Relaxed structures: Fm-3m YSe(100) on Fm-3m Cu(110)

6 cells of YSe(100) on 11 of Cu(110), with [011] along [3-3-2]; the film is strained by +3.1% and −2.8% in the plane and +0.2% along its normal. The learned potential PET-MAD placed the film on the substrate, for up to three pairs of terminations. DFT then relaxed up to 6 Å on each side of the interface, with the rest of the substrate held and the rest of the film rigid, and the same atoms of each slab alone.

The interface (110 Cu, 30 Se and 30 Y atoms), relaxed in r2SCAN+rVV10:
170
Lattice="-7.5718 -3.5694 0 5.0479 -10.7081 0 0 0 38.4" pbc="T T F"
Cu -1.258 -12.495 6.569
Cu -3.782 -8.925 6.569
Cu -1.258 -8.925 6.569
Cu 1.266 -8.925 6.569
Cu 3.789 -8.925 6.569
Cu -6.306 -5.356 6.569
Cu -3.782 -5.356 6.569
Cu -1.258 -5.356 6.569
Cu 1.266 -5.356 6.569
Cu -3.782 -1.787 6.569
Cu -1.258 -1.787 6.569
Cu -2.52 -10.71 7.704
Cu 0.004 -10.71 7.704
Cu 2.528 -10.71 7.704
Cu -5.044 -7.141 7.704
Cu -2.52 -7.141 7.704
Cu 0.004 -7.141 7.704
Cu 2.528 -7.141 7.704
Cu -7.568 -3.571 7.704
Cu -5.044 -3.571 7.704
Cu -2.52 -3.571 7.704
Cu 0.004 -3.571 7.704
Cu -1.257 -12.493 9.001
Cu -3.781 -8.923 9.001
Cu -1.257 -8.923 9.001
Cu 1.267 -8.923 9.001
Cu 3.791 -8.923 9.001
Cu -6.305 -5.354 9.001
Cu -3.781 -5.354 9.001
Cu -1.257 -5.354 9.001
Cu 1.267 -5.354 9.001
Cu -3.781 -1.784 9.001
Cu -1.257 -1.784 9.001
Cu -2.523 -10.708 10.236
Cu 0.001 -10.708 10.236
Cu 2.525 -10.708 10.236
Cu -5.046 -7.139 10.236
Cu -2.523 -7.139 10.236
Cu 0.001 -7.139 10.236
Cu 2.525 -7.139 10.236
Cu -7.57 -3.57 10.236
Cu -5.046 -3.57 10.236
Cu -2.523 -3.57 10.236
Cu 0.001 -3.57 10.236
Cu -1.262 -12.493 11.475
Cu -3.786 -8.924 11.475
Cu -1.262 -8.924 11.475
Cu 1.262 -8.924 11.475
Cu 3.786 -8.924 11.475
Cu -6.31 -5.354 11.475
Cu -3.786 -5.354 11.475
Cu -1.262 -5.354 11.475
Cu 1.262 -5.354 11.475
Cu -3.786 -1.785 11.475
Cu -1.262 -1.785 11.475
Cu -2.521 -10.709 12.742
Cu -0.001 -10.708 12.731
Cu 2.518 -10.706 12.744
Cu -5.043 -7.137 12.722
Cu -2.523 -7.139 12.74
Cu -0.004 -7.137 12.747
Cu 2.517 -7.14 12.706
Cu -7.57 -3.568 12.704
Cu -5.048 -3.572 12.749
Cu -2.53 -3.57 12.737
Cu -0.01 -3.571 12.726
Cu -1.257 -12.493 13.997
Cu -3.781 -8.93 13.983
Cu -1.264 -8.916 14.024
Cu 1.25 -8.924 14
Cu 3.782 -8.921 13.991
Cu -6.311 -5.366 13.989
Cu -1.272 -5.363 14.018
Cu -3.786 -5.349 14.015
Cu 1.252 -5.343 13.988
Cu -3.792 -1.789 14.025
Cu -1.276 -1.78 13.984
Cu -0.002 -0.001 15.145
Cu -0.006 -10.707 15.22
Cu -5.034 -7.141 15.205
Cu 2.511 -7.137 15.152
Cu -2.53 -3.567 15.241
Cu -0.031 -3.569 15.219
Cu -2.507 -10.72 15.267
Cu 2.499 -10.691 15.273
Cu -2.532 -7.146 15.252
Cu -0.01 -7.12 15.278
Cu -5.049 -3.591 15.281
Cu -1.248 -12.518 16.535
Cu -3.773 -8.958 16.493
Cu 1.234 -8.895 16.546
Cu 3.78 -8.916 16.522
Cu -6.319 -5.393 16.512
Cu 1.246 -5.316 16.507
Cu -1.296 -1.754 16.496
Cu 1.234 -12.484 16.598
Cu -1.243 -8.931 16.602
Cu -3.767 -5.377 16.598
Cu -1.307 -5.341 16.605
Cu 2.513 -7.117 17.542
Cu -0.008 -0.015 17.525
Cu -5.052 -7.167 17.649
Cu -0.001 -10.713 17.656
Cu -2.516 -7.24 17.728
Cu -2.566 -3.486 17.699
Cu -0.025 -3.547 17.68
Cu -2.542 -10.733 17.788
Cu 2.537 -10.673 17.797
Cu 0.015 -7.046 17.794
Cu -5.091 -3.652 17.799
Y 0.925 -12.466 19.764
Y -0.794 -8.955 19.767
Y -2.448 -5.343 19.754
Y 4.707 -10.719 20.151
Y 2.997 -7.119 20.164
Y 1.333 -3.57 20.221
Se -1.848 -11.605 20.293
Se 1.978 -9.808 20.299
Se -3.501 -8.019 20.296
Se 0.255 -6.252 20.325
Se -5.17 -4.455 20.326
Se -1.401 -2.679 20.293
Se 0.906 -12.487 23.024
Se -0.773 -8.926 23.026
Se -2.458 -5.351 23.036
Y -1.838 -11.59 23.137
Se 4.695 -10.706 23.105
Y 1.97 -9.822 23.14
Y -3.515 -8.021 23.138
Se 3.009 -7.136 23.109
Se 1.329 -3.567 23.126
Y -1.397 -2.682 23.137
Y 0.282 -6.255 23.151
Y -5.198 -4.449 23.151
Y 0.909 -12.49 26.007
Se -1.826 -11.598 26.007
Y 4.694 -10.706 26.007
Se 1.96 -9.813 26.007
Y -0.774 -8.921 26.007
Se -3.508 -8.028 26.007
Y 3.012 -7.136 26.007
Se 0.278 -6.244 26.007
Y -2.457 -5.351 26.007
Se -5.191 -4.459 26.007
Y 1.329 -3.567 26.007
Se -1.405 -2.674 26.007
Se 0.907 -12.49 28.8
Se 4.693 -10.706 28.8
Se -0.775 -8.921 28.8
Se 3.011 -7.136 28.8
Se -2.458 -5.351 28.8
Se 1.328 -3.567 28.8
Y -1.825 -11.6 28.942
Y 1.96 -9.815 28.942
Y -3.508 -8.03 28.942
Y 0.278 -6.246 28.942
Y -5.191 -4.461 28.942
Y -1.405 -2.676 28.942
Y 0.91 -12.488 31.522
Y 4.696 -10.704 31.522
Y -0.772 -8.919 31.522
Y 3.013 -7.134 31.522
Y -2.455 -5.349 31.522
Y 1.331 -3.565 31.522
Se -1.825 -11.595 31.911
Se 1.96 -9.811 31.911
Se -3.508 -8.026 31.911
Se 0.278 -6.241 31.911
Se -5.191 -4.457 31.911
Se -1.405 -2.672 31.911

The strained slab of Fm-3m YSe(100) alone (30 Se and 30 Y atoms), relaxed in r2SCAN+rVV10:
60
Lattice="-7.5718 -3.5694 0 5.0479 -10.7081 0 0 0 25.6" pbc="T T F"
Se -1.827 -11.594 6.812
Se 1.959 -9.81 6.812
Se -3.509 -8.025 6.812
Se 0.276 -6.24 6.812
Se -5.192 -4.456 6.812
Se -1.406 -2.671 6.812
Y 0.907 -12.487 7.3
Y 4.694 -10.702 7.3
Y -0.775 -8.917 7.3
Y 3.011 -7.133 7.3
Y -2.458 -5.348 7.3
Y 1.328 -3.563 7.3
Y -1.827 -11.595 9.803
Y 1.959 -9.81 9.804
Y -3.51 -8.025 9.803
Y 0.276 -6.241 9.804
Y -5.192 -4.456 9.803
Y -1.406 -2.672 9.804
Se 0.907 -12.487 10.027
Se 4.693 -10.703 10.027
Se -0.776 -8.918 10.027
Se 3.011 -7.133 10.027
Se -2.458 -5.348 10.027
Se 1.328 -3.564 10.027
Y 0.908 -12.487 12.806
Se -1.827 -11.594 12.806
Y 4.693 -10.702 12.806
Se 1.959 -9.81 12.806
Y -0.775 -8.917 12.806
Se -3.509 -8.025 12.806
Y 3.011 -7.133 12.806
Se 0.277 -6.24 12.806
Y -2.458 -5.348 12.806
Se -5.192 -4.456 12.806
Y 1.328 -3.563 12.806
Se -1.406 -2.671 12.806
Se 0.906 -12.487 15.598
Se 4.692 -10.702 15.598
Se -0.776 -8.917 15.598
Se 3.009 -7.133 15.598
Se -2.459 -5.348 15.598
Se 1.327 -3.563 15.598
Y -1.826 -11.596 15.74
Y 1.959 -9.812 15.74
Y -3.509 -8.027 15.74
Y 0.277 -6.242 15.74
Y -5.192 -4.458 15.74
Y -1.406 -2.673 15.74
Y 0.909 -12.485 18.32
Y 4.695 -10.7 18.32
Y -0.774 -8.915 18.32
Y 3.012 -7.131 18.32
Y -2.456 -5.346 18.32
Y 1.33 -3.561 18.32
Se -1.827 -11.592 18.71
Se 1.959 -9.807 18.71
Se -3.509 -8.023 18.71
Se 0.277 -6.238 18.71
Se -5.192 -4.453 18.71
Se -1.406 -2.668 18.71
